Relaxed structures from a DFT study of the aqueous cleavage of the Si-N bond of Si(NH2)3-NHSiH3 (a cluster model of silicon nitride) by water; 3 further explicit waters

They can include metastable forms and fragments. Learned potentials proposed many of the starting structures.

The reactants' complex (18 H, 4 N, 4 O and 2 Si atoms, singlet), relaxed in B3LYP-D4 in a continuum of water:
28
pbc="F F F"
N -1.345 -0.031 -2.004
Si -0.275 -0.653 -0.789
N 0.984 0.425 -0.294
N -1.296 -0.802 0.604
N 0.566 -2.046 -1.352
Si 2.07 -2.733 -0.833
O -1.915 1.884 1.335
O 0.276 2.195 3.048
O 1.798 -0.115 2.355
O -1.636 2.724 -1.354
H -1.028 -0.094 -2.972
H -2.318 -0.337 -1.963
H 1.783 0.519 -0.921
H -1.556 1.779 -1.657
H -0.852 -1.165 1.449
H -2.184 -1.289 0.475
H 0.037 -2.635 -1.997
H 2.075 -3.069 0.616
H 2.299 -3.973 -1.613
H 3.202 -1.798 -1.064
H -0.485 2.126 2.425
H -1.848 2.321 0.457
H 0.822 1.403 2.856
H 0.69 1.358 -0.003
H 2.752 0.029 2.44
H 1.605 0.004 1.387
H -1.762 0.927 1.121
H -2.46 3.045 -1.75

The products' complex (18 H, 4 N, 4 O and 2 Si atoms, singlet), relaxed in B3LYP-D4 in a continuum of water:
28
pbc="F F F"
N -1.172 -2.636 -0.552
Si -0.514 -1.163 0.063
N -0.781 -0.36 -1.788
N -0.203 -2.112 1.816
N 2.003 1.688 -0.316
Si 2.762 2.043 -1.837
O -2.713 -0.151 2.947
O -1.336 0.029 0.759
O 1.146 -0.991 -0.091
O -0.904 2.494 0.08
H -1.092 1.534 0.364
H -1.624 -2.711 -1.458
H -1.768 -0.348 -2.059
H -0.469 0.614 -1.811
H -1.07 -2.419 2.266
H 0.249 -1.468 2.469
H 2.575 1.831 0.518
H 3.131 3.472 -2.039
H 4.001 1.233 -1.939
H 1.814 1.657 -2.911
H -2.151 -0.093 2.101
H -1.397 -3.432 0.036
H -0.271 -0.85 -2.529
H 1.076 2.107 -0.157
H 1.474 -0.06 -0.205
H -2.086 -0.008 3.671
H 0.406 -2.932 1.74
H -1.084 3.032 0.863

An intermediate (18 H, 4 N, 4 O and 2 Si atoms, singlet), relaxed in B3LYP-D4 in a continuum of water:
28
pbc="F F F"
N -0.276 2.24 0.413
Si -0.568 0.196 0.146
N 0.45 0.361 -1.284
N 0.195 0.043 1.722
N -2.28 0.513 0.026
Si -3.48 -0.587 -0.539
O 2.974 0.627 1.669
O 3.079 -0.388 -0.944
O -0.707 -1.531 -0.133
O 1.711 -2.856 -0.518
H -0.743 2.605 1.249
H -0.621 2.798 -0.374
H 0.258 -0.348 -1.991
H 0.462 1.267 -1.751
H 2.003 0.416 1.699
H 0.14 -0.879 2.152
H 0.841 -2.41 -0.387
H -3.233 -1.087 -1.919
H -3.643 -1.784 0.331
H -4.778 0.141 -0.549
H -2.623 1.456 0.199
H 0.718 2.464 0.518
H 2.143 -0.044 -1.086
H 3.575 -0.145 -1.74
H 2.322 -2.113 -0.7
H 3.225 0.334 0.769
H -0.031 0.74 2.431
H -1.112 -2.03 0.59

An intermediate (18 H, 4 N, 4 O and 2 Si atoms, singlet), relaxed in B3LYP-D4 in a continuum of water:
28
pbc="F F F"
N 1.13 1.14 1.459
Si 0.368 -0.254 0.204
N -0.338 -1.767 -0.966
N 1.135 -1.452 1.177
N 1.322 0.375 -1.125
Si 2.985 0.068 -1.42
O -1.878 2.348 1.865
O -1.121 0.341 0.364
O -2.39 0.957 -1.868
O -3.07 -1.293 1.069
H 0.73 1.083 2.399
H 2.148 1.108 1.565
H -0.843 -1.376 -1.766
H -1.007 -2.364 -0.47
H -1.582 1.573 1.29
H 1.022 -2.451 1.038
H 0.783 0.66 -1.944
H 3.78 0.357 -0.197
H 3.458 0.944 -2.525
H 3.302 -1.339 -1.808
H -3.665 -1.321 0.306
H 0.904 2.071 1.101
H 0.391 -2.377 -1.347
H -1.894 0.745 -1.019
H -2.117 1.857 -2.095
H -2.844 2.293 1.876
H 1.614 -1.25 2.049
H -2.325 -0.678 0.789

An intermediate (18 H, 4 N, 4 O and 2 Si atoms, singlet), relaxed in B3LYP-D4 in a continuum of water:
28
pbc="F F F"
N -2.442 -0.766 -0.478
Si -0.9 -0.176 -0.01
N -0.691 -1.647 1.272
N -0.632 0.999 1.255
N -1.125 1.373 -1.328
Si -0.621 0.978 -3.011
O 1.983 -1.617 2.431
O 2.717 -0.62 0.173
O 0.407 -0.662 -0.89
O 2.126 1.858 0.955
H -3.07 -0.301 -1.126
H -2.861 -1.604 -0.087
H -1.413 -1.669 1.999
H 0.229 -1.618 1.756
H -0.694 0.686 2.223
H 1.174 1.642 1.097
H 3.456 -0.987 -0.331
H 0.841 1.126 -3.113
H -1.279 1.972 -3.897
H -1.095 -0.371 -3.366
H -2.077 1.759 -1.299
H -0.526 2.135 -0.988
H -0.729 -2.552 0.794
H 2.487 0.986 0.628
H 1.359 -0.67 -0.481
H -1.099 1.902 1.182
H 2.356 -1.244 1.555
H 2.118 -0.915 3.084

An intermediate (18 H, 4 N, 4 O and 2 Si atoms, singlet), relaxed in B3LYP-D4 in a continuum of water:
28
pbc="F F F"
N -2.227 -0.67 0.38
Si -0.592 -0.142 0.598
N -0.295 -1.639 1.893
N -0.231 1.023 1.868
N -0.949 1.43 -0.679
Si -0.607 0.94 -2.374
O 0.442 -2.984 -1.464
O 2.952 0.361 -0.669
O 0.604 -0.636 -0.36
O 2.446 1.934 1.588
H -2.844 -0.289 -0.331
H -2.53 -1.601 0.653
H -0.944 -1.674 2.686
H 0.651 -1.592 2.283
H -0.727 1.912 1.824
H -0.289 0.691 2.831
H 2.932 0.859 -1.499
H -1.324 1.914 -3.239
H -1.157 -0.401 -2.64
H 0.836 1.055 -2.644
H -1.886 1.836 -0.572
H -0.303 2.183 -0.416
H -0.357 -2.543 1.416
H 2.734 1.449 0.781
H 2.009 -0.02 -0.566
H 1.512 1.62 1.714
H -0.344 -2.953 -2.028
H 0.487 -2.064 -1.037
